Relaxed surfaces of Pd6AuZn (Fm-3m)

Miller indices refer to the conventional cell with roughly a = 7.8 Å. A slab's termination, or an adsorbate's site, needn't be the most stable one. Unless it was free, the lattice is the bulk crystal's, which may come from another functional.

A (111) slab (3 Au, 18 Pd and 3 Zn atoms), relaxed in PBEsol with the first 8 atoms held:
24
Lattice="5.4949 0 0 -2.7474 4.7587 0 0 0 25.4964" pbc="T T F"
Au 0 0 11.627
Pd 2.747 0 11.627
Pd -1.374 2.379 11.627
Pd 1.374 2.379 11.627
Pd 0 1.586 13.87
Zn 2.747 1.586 13.87
Pd -1.374 3.966 13.87
Pd 1.374 3.966 13.87
Au 2.747 1.586 7.066
Pd 0 1.602 7.178
Pd -1.36 3.958 7.178
Pd 1.36 3.958 7.178
Pd 1.378 0.795 9.382
Pd 4.117 0.795 9.382
Zn 0 3.172 9.361
Pd 2.747 3.168 9.382
Pd 1.377 0.795 16.113
Pd 4.118 0.795 16.113
Au 0 3.172 16.128
Pd 2.747 3.168 16.113
Zn 0 0 18.272
Pd 2.747 0.004 18.378
Pd 1.378 2.377 18.378
Pd 4.117 2.377 18.378

A (100) slab (3 Au, 18 Pd and 3 Zn atoms), relaxed in PBEsol with the first 8 atoms held:
24
Lattice="5.4949 0 0 0 5.4949 0 0 0 23.9937" pbc="T T F"
Zn 0 0 11.025
Pd 2.747 0 11.025
Pd 0 2.747 11.025
Au 2.747 2.747 11.025
Pd 1.374 1.374 12.968
Pd 4.121 1.374 12.968
Pd 1.374 4.121 12.968
Pd 4.121 4.121 12.968
Au 0 0 7.061
Pd 2.747 0 7.151
Pd 0 2.747 7.151
Zn 2.747 2.747 7.303
Pd 1.362 1.362 9.08
Pd 4.133 1.362 9.08
Pd 1.362 4.133 9.08
Pd 4.133 4.133 9.08
Au 0 0 14.921
Pd 2.747 0 14.907
Pd 0 2.747 14.907
Zn 2.747 2.747 14.925
Pd 1.403 1.403 16.808
Pd 4.092 1.403 16.808
Pd 1.403 4.092 16.808
Pd 4.092 4.092 16.808

A (221) slab (8 Au, 48 Pd and 8 Zn atoms), relaxed in PBEsol with the first 24 atoms held:
64
Lattice="5.4949 0 0 0 16.4846 0 0 0 23.9937" pbc="T T F"
Pd 1.374 2.29 10.378
Pd 4.121 2.29 10.378
Pd 1.374 10.532 10.378
Pd 4.121 10.532 10.378
Pd 0 4.579 11.025
Au 2.747 4.579 11.025
Zn 0 12.821 11.025
Pd 2.747 12.821 11.025
Pd 1.374 6.869 11.673
Pd 4.121 6.869 11.673
Pd 1.374 15.111 11.673
Pd 4.121 15.111 11.673
Pd 0 0.916 12.321
Zn 2.747 0.916 12.321
Au 0 9.158 12.321
Pd 2.747 9.158 12.321
Pd 1.374 3.205 12.968
Pd 4.121 3.205 12.968
Pd 1.374 11.448 12.968
Pd 4.121 11.448 12.968
Zn 0 5.495 13.616
Pd 2.747 5.495 13.616
Pd 0 13.737 13.616
Au 2.747 13.737 13.616
Au 0 7.36 7.155
Pd 0 15.621 7.188
Pd 2.747 7.393 7.332
Zn 2.747 15.68 7.374
Pd 1.37 1.413 7.781
Pd 4.125 1.413 7.781
Pd 1.379 9.635 7.838
Pd 4.116 9.635 7.838
Au 2.747 11.923 8.348
Pd 2.747 3.633 8.396
Zn 0 3.624 8.493
Pd 0 11.917 8.463
Pd 1.358 5.861 9.016
Pd 4.137 5.861 9.016
Pd 1.376 14.165 9.028
Pd 4.119 14.165 9.028
Pd 0 8.199 9.74
Au 0 16.475 9.731
Pd 2.747 0.009 9.778
Zn 2.747 8.238 9.751
Pd 1.379 7.79 14.238
Pd 4.116 7.79 14.238
Pd 1.382 16.057 14.225
Pd 4.113 16.057 14.225
Pd 0 10.135 14.929
Zn 2.747 10.112 14.924
Au 0 1.877 15.012
Pd 2.747 1.871 14.959
Pd 1.362 4.178 15.537
Pd 4.133 4.178 15.537
Pd 1.371 12.341 15.592
Pd 4.124 12.341 15.592
Pd 0 6.417 16.148
Zn 0 14.611 16.104
Pd 2.747 14.555 16.201
Au 2.747 6.405 16.279
Pd 1.39 8.74 16.708
Pd 4.105 8.74 16.708
Pd 1.365 0.264 16.767
Pd 4.13 0.264 16.767

A (221) slab (8 Au, 48 Pd and 8 Zn atoms), relaxed in PBEsol with the first 28 atoms held:
64
Lattice="5.4949 0 0 0 16.4846 0 0 0 24.6412" pbc="T T F"
Pd 0 4.579 10.378
Au 2.747 4.579 10.378
Zn 0 12.821 10.378
Pd 2.747 12.821 10.378
Pd 1.374 6.869 11.025
Pd 4.121 6.869 11.025
Pd 1.374 15.111 11.025
Pd 4.121 15.111 11.025
Pd 0 0.916 11.673
Zn 2.747 0.916 11.673
Au 0 9.158 11.673
Pd 2.747 9.158 11.673
Pd 1.374 3.205 12.321
Pd 4.121 3.205 12.321
Pd 1.374 11.448 12.321
Pd 4.121 11.448 12.321
Zn 0 5.495 12.968
Pd 2.747 5.495 12.968
Pd 0 13.737 12.968
Au 2.747 13.737 12.968
Pd 1.374 7.784 13.616
Pd 4.121 7.784 13.616
Pd 1.374 16.027 13.616
Pd 4.121 16.027 13.616
Au 0 1.832 14.263
Pd 2.747 1.832 14.263
Pd 0 10.074 14.263
Zn 2.747 10.074 14.263
Pd 1.364 1.586 7.229
Pd 4.131 1.586 7.229
Pd 2.747 3.781 7.796
Au 2.747 11.913 7.799
Zn 0 3.721 7.89
Pd 0 11.949 7.965
Pd 1.369 5.995 8.425
Pd 4.126 5.995 8.425
Pd 1.369 14.187 8.462
Pd 4.126 14.187 8.462
Pd 0 8.222 9.049
Au 0 16.465 8.988
Pd 2.747 16.473 9.045
Zn 2.747 8.206 9.142
Pd 1.391 10.45 9.676
Pd 4.104 10.45 9.676
Pd 1.382 2.27 9.771
Pd 4.113 2.27 9.771
Pd 1.368 12.363 14.882
Pd 4.127 12.363 14.882
Pd 1.374 4.161 14.969
Pd 4.121 4.161 14.969
Pd 0 6.423 15.534
Au 2.747 6.413 15.646
Zn 0 14.68 15.573
Pd 2.747 14.704 15.575
Pd 1.368 0.424 16.237
Pd 4.127 0.424 16.237
Pd 1.387 8.722 16.169
Pd 4.108 8.722 16.169
Zn 2.747 2.652 16.649
Pd 0 2.699 16.803
Pd 2.747 10.97 16.781
Au 0 10.957 16.918
Pd 1.358 13.294 17.35
Pd 4.137 13.294 17.35

A (211) slab (7 Au, 42 Pd and 7 Zn atoms), relaxed in PBEsol with the first 20 atoms held:
56
Lattice="5.4949 0 0 0 13.4597 0 0 0 25.3836" pbc="T T F"
Pd 0 2.243 11.106
Zn 2.747 2.243 11.106
Pd 0 8.973 11.106
Au 2.747 8.973 11.106
Pd 1.374 0 11.899
Pd 4.121 0 11.899
Pd 1.374 6.73 11.899
Pd 4.121 6.73 11.899
Au 0 4.487 12.692
Pd 2.747 4.487 12.692
Zn 0 11.216 12.692
Pd 2.747 11.216 12.692
Pd 1.374 2.243 13.485
Pd 4.121 2.243 13.485
Pd 1.374 8.973 13.485
Pd 4.121 8.973 13.485
Pd 0 0 14.278
Au 2.747 0 14.278
Pd 0 6.73 14.278
Zn 2.747 6.73 14.278
Pd 1.4 13.266 7.251
Pd 4.095 13.266 7.251
Au 2.747 4.473 7.934
Pd 0 4.549 8.034
Pd 0 11.105 7.967
Zn 2.747 11.156 8.043
Pd 1.381 2.23 8.701
Pd 4.114 2.23 8.701
Pd 1.374 8.933 8.719
Pd 4.121 8.933 8.719
Au 0 0.004 9.543
Zn 0 6.727 9.498
Pd 2.747 6.717 9.452
Pd 2.747 0.022 9.567
Pd 1.381 4.483 10.326
Pd 4.114 4.483 10.326
Pd 1.369 11.212 10.331
Pd 4.126 11.212 10.331
Pd 1.359 11.204 15.04
Pd 4.136 11.204 15.04
Pd 1.378 4.497 15.061
Pd 4.117 4.497 15.061
Zn 0 2.266 15.815
Pd 2.747 2.258 15.815
Pd 2.747 8.989 15.929
Au 0 8.975 15.973
Pd 1.396 6.742 16.612
Pd 4.099 6.742 16.612
Pd 1.364 0.03 16.696
Pd 4.131 0.03 16.696
Zn 2.747 11.331 17.205
Pd 0 4.531 17.397
Pd 0 11.274 17.385
Au 2.747 4.559 17.506
Pd 1.339 2.3 18.058
Pd 4.156 2.3 18.058

A (511) slab (7 Au, 42 Pd and 7 Zn atoms), relaxed in PBEsol with the first 24 atoms held:
56
Lattice="5.4949 0 0 -2.7474 14.2761 0 0 0 24.0009" pbc="T T F"
Pd 0 2.644 10.131
Zn 2.747 2.644 10.131
Pd -1.374 9.782 10.131
Pd 1.374 9.782 10.131
Au 0 5.287 10.879
Pd 2.747 5.287 10.879
Pd -1.374 12.426 10.879
Pd 1.374 12.426 10.879
Pd 1.374 0.793 11.627
Pd 4.121 0.793 11.627
Pd 0 7.931 11.627
Zn 2.747 7.931 11.627
Pd 1.374 3.437 12.374
Pd 4.121 3.437 12.374
Au 0 10.575 12.374
Pd 2.747 10.575 12.374
Pd 1.374 6.081 13.122
Pd 4.121 6.081 13.122
Pd 0 13.219 13.122
Zn 2.747 13.219 13.122
Pd 0 1.586 13.87
Au 2.747 1.586 13.87
Pd -1.374 8.724 13.87
Pd 1.374 8.724 13.87
Pd 2.747 6.351 7.24
Pd -1.345 13.42 7.257
Pd 1.345 13.42 7.257
Zn 0 6.348 7.403
Au 2.747 8.994 7.827
Pd 0 8.979 7.898
Pd 1.401 1.848 7.957
Pd 4.094 1.848 7.957
Pd 1.383 4.447 8.589
Pd 4.112 4.447 8.589
Zn 0 11.594 8.623
Pd 2.747 11.571 8.591
Pd 2.747 0 9.426
Pd 1.386 7.152 9.422
Pd 4.109 7.152 9.422
Au 2.747 14.264 9.401
Zn 0 4.237 14.577
Pd 2.747 4.245 14.566
Pd -1.391 11.402 14.58
Pd 1.391 11.402 14.58
Pd 0 6.967 15.436
Pd -1.384 14.034 15.399
Pd 1.384 14.034 15.399
Au 2.747 6.946 15.477
Zn 0 9.581 15.958
Pd 1.345 2.423 16.058
Pd 4.15 2.423 16.058
Pd 2.747 9.574 16.1
Pd 1.333 4.984 16.693
Pd 4.162 4.984 16.693
Pd 0 12.049 16.771
Au 2.747 12.17 16.865

A (311) slab (5 Au, 30 Pd and 5 Zn atoms), relaxed in PBEsol with the first 16 atoms held:
40
Lattice="5.4949 0 0 -2.7474 9.1122 0 0 0 24.8236" pbc="T T F"
Pd 0 4.142 10.655
Au 2.747 4.142 10.655
Pd -1.374 8.698 10.655
Pd 1.374 8.698 10.655
Pd 1.374 2.071 11.826
Pd 4.121 2.071 11.826
Zn 0 6.627 11.826
Pd 2.747 6.627 11.826
Au 0 0 12.998
Pd 2.747 0 12.998
Pd -1.374 4.556 12.998
Pd 1.374 4.556 12.998
Pd 0 2.485 14.169
Zn 2.747 2.485 14.169
Pd -1.374 7.041 14.169
Pd 1.374 7.041 14.169
Pd -0.001 5.767 7.212
Pd 1.328 1.265 7.308
Pd 4.166 1.266 7.308
Zn 2.747 5.733 7.398
Pd 2.747 8.219 8.232
Au 0 8.26 8.206
Pd 1.365 3.708 8.274
Pd 4.13 3.707 8.276
Zn -0.001 1.649 9.526
Pd 2.746 1.653 9.521
Pd -1.359 6.228 9.516
Pd 1.358 6.227 9.516
Pd 1.383 0.425 15.326
Pd 4.114 0.425 15.326
Au 0.001 4.97 15.33
Pd 2.748 4.95 15.309
Pd 1.383 2.915 16.536
Pd 4.114 2.914 16.538
Zn 2.748 7.483 16.518
Pd 0 7.513 16.563
Pd 0.001 0.752 17.599
Pd -1.399 5.476 17.583
Pd 1.4 5.477 17.583
Au 2.749 0.853 17.688

A (211) slab (7 Au, 42 Pd and 7 Zn atoms), relaxed in PBEsol with the first 24 atoms held:
56
Lattice="5.4949 0 0 0 13.4597 0 0 0 24.5905" pbc="T T F"
Au 0 4.487 10.312
Pd 2.747 4.487 10.312
Zn 0 11.216 10.312
Pd 2.747 11.216 10.312
Pd 1.374 2.243 11.106
Pd 4.121 2.243 11.106
Pd 1.374 8.973 11.106
Pd 4.121 8.973 11.106
Pd 0 0 11.899
Au 2.747 0 11.899
Pd 0 6.73 11.899
Zn 2.747 6.73 11.899
Pd 1.374 4.487 12.692
Pd 4.121 4.487 12.692
Pd 1.374 11.216 12.692
Pd 4.121 11.216 12.692
Zn 0 2.243 13.485
Pd 2.747 2.243 13.485
Au 0 8.973 13.485
Pd 2.747 8.973 13.485
Pd 1.374 0 14.278
Pd 4.121 0 14.278
Pd 1.374 6.73 14.278
Pd 4.121 6.73 14.278
Au 0 13.435 7.139
Pd 2.747 0.041 7.241
Pd 2.747 6.62 7.225
Zn 0 6.581 7.405
Pd 1.385 4.41 7.94
Pd 4.11 4.41 7.94
Pd 1.352 11.219 8
Pd 4.143 11.219 8
Au 2.747 8.97 8.609
Pd 0 2.218 8.659
Zn 2.747 2.218 8.71
Pd 0 8.956 8.657
Pd 1.369 0.015 9.542
Pd 4.126 0.015 9.542
Pd 1.388 6.747 9.557
Pd 4.107 6.747 9.557
Pd 0 4.451 15.027
Pd 0 11.209 15.025
Zn 2.747 11.209 15.027
Au 2.747 4.48 15.051
Pd 1.365 2.254 15.903
Pd 4.13 2.254 15.903
Pd 1.373 8.96 15.924
Pd 4.122 8.96 15.924
Pd 2.747 0.024 16.622
Zn 0 6.752 16.572
Au 0 0.049 16.714
Pd 2.747 6.794 16.656
Pd 1.41 11.249 17.264
Pd 4.085 11.249 17.264
Pd 1.349 4.64 17.354
Pd 4.146 4.64 17.354

A (331) slab (6 Au, 36 Pd and 6 Zn atoms), relaxed in PBEsol with the first 16 atoms held:
48
Lattice="5.4949 0 0 2.7474 11.9758 0 0 0 24.0853" pbc="T T F"
Au 2.747 4.412 10.706
Pd 5.495 4.412 10.706
Pd 4.121 10.4 10.706
Pd 6.869 10.4 10.706
Zn 2.747 0.63 11.597
Pd 5.495 0.63 11.597
Pd 4.121 6.618 11.597
Pd 6.869 6.618 11.597
Pd 1.374 2.836 12.488
Pd 4.121 2.836 12.488
Pd 2.747 8.824 12.488
Au 5.495 8.824 12.488
Pd 2.747 5.042 13.38
Zn 5.495 5.042 13.38
Pd 4.121 11.03 13.38
Pd 6.869 11.03 13.38
Au 5.495 7.575 7.138
Pd 1.364 1.727 7.233
Pd 4.131 1.727 7.233
Pd 2.747 7.591 7.313
Pd 2.747 3.834 8.028
Zn 5.495 3.778 8.11
Pd 4.117 9.749 8.064
Pd 6.873 9.749 8.064
Au 2.747 11.956 8.832
Pd 4.139 5.942 8.871
Pd 6.851 5.942 8.871
Pd 5.495 11.957 8.889
Pd 1.381 2.178 9.845
Pd 4.114 2.178 9.845
Zn 2.747 8.191 9.827
Pd 5.495 8.166 9.817
Pd 2.747 1.252 14.232
Pd 4.116 7.244 14.249
Pd 6.873 7.244 14.249
Au 5.495 1.268 14.273
Pd 1.378 3.491 15.221
Pd 4.117 3.491 15.221
Zn 2.747 9.485 15.173
Pd 5.495 9.507 15.176
Pd 5.495 5.673 16.006
Au 2.747 5.656 16.138
Pd 4.117 11.627 16.076
Pd 6.873 11.627 16.076
Zn 2.747 1.809 16.714
Pd 4.104 7.935 16.799
Pd 6.885 7.935 16.799
Pd 5.495 1.849 16.889

A (110) slab (4 Au, 24 Pd and 4 Zn atoms), relaxed in PBEsol:
32
Lattice="5.4949 0 0 0 7.7709 0 0 0 25.2698" pbc="T T F"
Pd 1.383 1.86 7.306
Pd 4.112 1.86 7.306
Au 2.747 3.928 8.439
Pd 0 7.726 8.529
Zn 2.747 0.038 8.606
Pd 0 3.902 8.563
Pd 1.386 5.842 9.806
Pd 4.109 5.842 9.806
Pd 1.369 1.966 9.942
Pd 4.126 1.966 9.942
Zn 0 3.919 11.245
Pd 2.747 3.919 11.244
Au 0 7.75 11.265
Pd 2.747 7.764 11.281
Pd 1.373 1.942 12.648
Pd 4.122 1.942 12.648
Pd 1.375 5.828 12.622
Pd 4.12 5.828 12.622
Pd 0 0.033 14.025
Zn 2.747 0.033 14.024
Pd 0 3.879 13.989
Au 2.747 3.865 14.005
Pd 1.379 5.852 15.327
Pd 4.116 5.852 15.327
Pd 1.362 1.957 15.464
Pd 4.133 1.957 15.464
Pd 2.747 0.016 16.706
Pd 2.747 3.84 16.741
Zn 0 3.923 16.664
Au 0 0.043 16.831
Pd 1.365 5.746 17.964
Pd 4.13 5.746 17.964

A (310) slab (9 Au, 54 Pd and 9 Zn atoms), relaxed in PBEsol:
72
Lattice="7.7709 0 0 0 12.2869 0 0 0 25.3382" pbc="T T F"
Pd 5.716 0.616 7.338
Pd 5.913 6.872 7.307
Pd 3.89 2.441 7.847
Au 3.886 8.604 7.752
Pd 7.722 2.498 7.899
Zn 7.73 8.575 8.014
Pd 5.825 10.41 8.339
Pd 1.897 4.243 8.426
Pd 5.857 4.324 8.369
Pd 1.94 10.373 8.351
Au 0.056 12.231 8.844
Pd 3.852 6.12 8.947
Pd 0.051 6.072 8.965
Zn 3.854 12.25 8.982
Pd 1.958 1.775 9.545
Pd 1.952 7.941 9.553
Pd 5.839 1.849 9.667
Pd 5.79 7.986 9.682
Zn 0.001 3.676 10.227
Au 3.888 3.698 10.223
Pd 3.875 9.833 10.215
Pd 0.01 9.855 10.247
Pd 1.954 5.531 10.832
Pd 5.836 5.524 10.822
Pd 1.952 11.666 10.797
Pd 5.841 11.663 10.806
Pd 0.027 1.201 11.409
Pd 3.879 1.232 11.442
Au 0.02 7.377 11.437
Zn 3.868 7.36 11.44
Pd 1.939 3.063 12.042
Pd 5.838 3.071 12.078
Pd 1.947 9.218 12.063
Pd 5.836 9.223 12.091
Pd 0.01 4.915 12.669
Pd 3.891 4.915 12.669
Zn 0.006 11.058 12.669
Au 3.888 11.058 12.669
Pd 5.836 0.606 13.247
Pd 1.947 0.611 13.276
Pd 1.939 6.767 13.296
Pd 5.838 6.758 13.26
Au 0.02 2.453 13.901
Zn 3.868 2.469 13.898
Pd 0.027 8.629 13.929
Pd 3.879 8.598 13.897
Pd 1.954 4.298 14.506
Pd 5.836 4.306 14.516
Pd 1.952 10.451 14.541
Pd 5.841 10.454 14.532
Au 3.888 6.131 15.115
Zn 0.001 6.153 15.111
Pd 0.01 12.261 15.091
Pd 3.875 12.284 15.123
Pd 5.79 1.843 15.657
Pd 5.839 7.98 15.672
Pd 1.952 1.888 15.785
Pd 1.958 8.055 15.793
Pd 3.852 3.709 16.391
Pd 0.051 3.758 16.373
Zn 3.854 9.866 16.356
Au 0.056 9.886 16.494
Pd 1.897 5.587 16.912
Pd 5.857 5.506 16.969
Pd 1.94 11.743 16.988
Pd 5.825 11.706 16.999
Zn 7.73 1.255 17.324
Pd 7.722 7.331 17.439
Pd 3.89 7.389 17.491
Au 3.886 1.225 17.586
Pd 5.913 2.958 18.032
Pd 5.716 9.214 18

A (531) slab (8 Au, 48 Pd and 8 Zn atoms), relaxed in PBEsol with the first 24 atoms held:
64
Lattice="9.5174 0 0 -1.5862 9.3843 0 0 0 25.445" pbc="T T F"
Pd 0.793 2.547 11.081
Pd 5.552 2.547 11.081
Pd 0 7.239 11.081
Au 4.759 7.239 11.081
Zn 3.172 3.754 11.737
Pd 7.931 3.754 11.737
Pd 2.379 8.446 11.737
Pd 7.138 8.446 11.737
Au 1.586 0.268 12.394
Pd 6.345 0.268 12.394
Pd 0.793 4.96 12.394
Pd 5.552 4.96 12.394
Pd 3.966 1.475 13.051
Pd 8.724 1.475 13.051
Pd 3.172 6.167 13.051
Zn 7.931 6.167 13.051
Pd 1.586 2.681 13.708
Au 6.345 2.681 13.708
Pd 0.793 7.373 13.708
Pd 5.552 7.373 13.708
Pd 3.966 3.888 14.364
Pd 8.724 3.888 14.364
Zn 3.172 8.58 14.364
Pd 7.931 8.58 14.364
Au -0.007 0.037 7.196
Pd 2.413 1.103 7.915
Pd 7.169 1.252 7.984
Zn 6.328 5.99 8.103
Au 4.756 2.414 8.402
Pd -0.003 2.417 8.513
Pd -0.811 7.144 8.461
Pd 3.932 7.103 8.484
Pd 7.134 3.693 9.042
Pd 2.396 3.602 9.145
Pd 6.296 8.323 9.091
Zn 1.545 8.307 9.164
Au 0.016 4.858 9.644
Pd 5.47 0.115 9.711
Pd 4.722 4.808 9.732
Pd 0.761 0.133 9.809
Zn 7.917 1.366 10.447
Pd 2.349 6.03 10.37
Pd 3.18 1.357 10.457
Pd 7.167 6.031 10.486
Pd 2.454 0.407 15.049
Pd 7.131 0.398 14.993
Au 1.569 5.091 15.015
Pd 6.371 5.12 14.99
Pd 3.969 6.323 15.615
Zn 0.043 1.618 15.662
Pd -0.754 6.31 15.734
Pd 4.747 1.6 15.761
Pd 2.37 2.757 16.348
Pd 1.63 7.548 16.344
Pd 7.087 2.784 16.351
Au 6.413 7.516 16.422
Zn 4.742 4.014 16.885
Pd 3.987 8.706 16.902
Pd -0.728 8.808 16.896
Pd -0.03 3.911 16.957
Pd 8.035 0.615 17.475
Pd 2.403 5.14 17.544
Pd 7.079 5.115 17.55
Pd 4.725 6.282 18.126

A (210) slab (6 Au, 36 Pd and 6 Zn atoms), relaxed in PBEsol with the first 16 atoms held:
48
Lattice="7.7709 0 0 -3.8855 8.6882 0 0 0 23.837" pbc="T T F"
Pd 0 2.606 10.615
Pd 3.885 2.606 10.615
Pd -1.943 6.951 10.615
Pd 1.943 6.951 10.615
Au 0 0 11.484
Zn 3.885 0 11.484
Pd -1.943 4.344 11.484
Pd 1.943 4.344 11.484
Pd 1.943 1.738 12.353
Pd 5.828 1.738 12.353
Pd 0 6.082 12.353
Pd 3.885 6.082 12.353
Zn 0 3.475 13.222
Au 3.885 3.475 13.222
Pd -1.943 7.819 13.222
Pd 1.943 7.819 13.222
Pd 0 4.274 7.242
Pd 1.825 0.07 7.266
Pd 5.946 0.07 7.266
Pd 3.885 4.407 7.351
Au 3.885 1.729 7.913
Pd -1.953 6.071 8.025
Pd 1.953 6.071 8.025
Zn 0 1.723 8.087
Pd 1.937 3.416 8.85
Pd 5.834 3.416 8.85
Pd 0 7.812 8.829
Pd 3.885 7.732 8.884
Pd 1.968 0.855 9.775
Pd 5.803 0.855 9.775
Au 0 5.212 9.753
Zn 3.885 5.203 9.776
Pd 3.885 0.847 14.035
Pd 0 0.899 14.089
Pd -1.927 5.22 14.063
Pd 1.927 5.22 14.063
Zn 3.885 7.028 14.902
Pd 1.92 2.65 14.997
Pd 5.85 2.65 14.997
Au 0 6.994 15.08
Pd 3.885 4.293 15.829
Pd 0 4.379 15.81
Pd 1.938 0.049 15.859
Pd 5.833 0.049 15.859
Zn 3.885 1.746 16.388
Pd -2.148 6.133 16.529
Pd 2.148 6.133 16.529
Au 0 1.759 16.684

A (110) slab (4 Au, 24 Pd and 4 Zn atoms), relaxed in PBEsol with the first 16 atoms held:
32
Lattice="5.4949 0 0 0 7.7709 0 0 0 23.896" pbc="T T F"
Pd 1.374 1.943 9.887
Pd 4.121 1.943 9.887
Pd 1.374 5.828 9.887
Pd 4.121 5.828 9.887
Pd 0 0 11.261
Zn 2.747 0 11.261
Pd 0 3.885 11.261
Au 2.747 3.885 11.261
Pd 1.374 1.943 12.635
Pd 4.121 1.943 12.635
Pd 1.374 5.828 12.635
Pd 4.121 5.828 12.635
Au 0 0 14.009
Pd 2.747 0 14.009
Zn 0 3.885 14.009
Pd 2.747 3.885 14.009
Pd 1.359 2.058 7.218
Pd 4.136 2.058 7.218
Pd 1.359 5.713 7.218
Pd 4.136 5.713 7.218
Au 0 0 8.395
Pd 2.747 0 8.474
Zn 0 3.885 8.506
Pd 2.747 3.885 8.527
Pd 1.38 1.926 15.442
Pd 4.115 1.926 15.442
Pd 1.38 5.845 15.442
Pd 4.115 5.845 15.442
Zn 2.747 0 16.571
Pd 0 3.885 16.605
Pd 0 0 16.735
Au 2.747 3.885 16.764
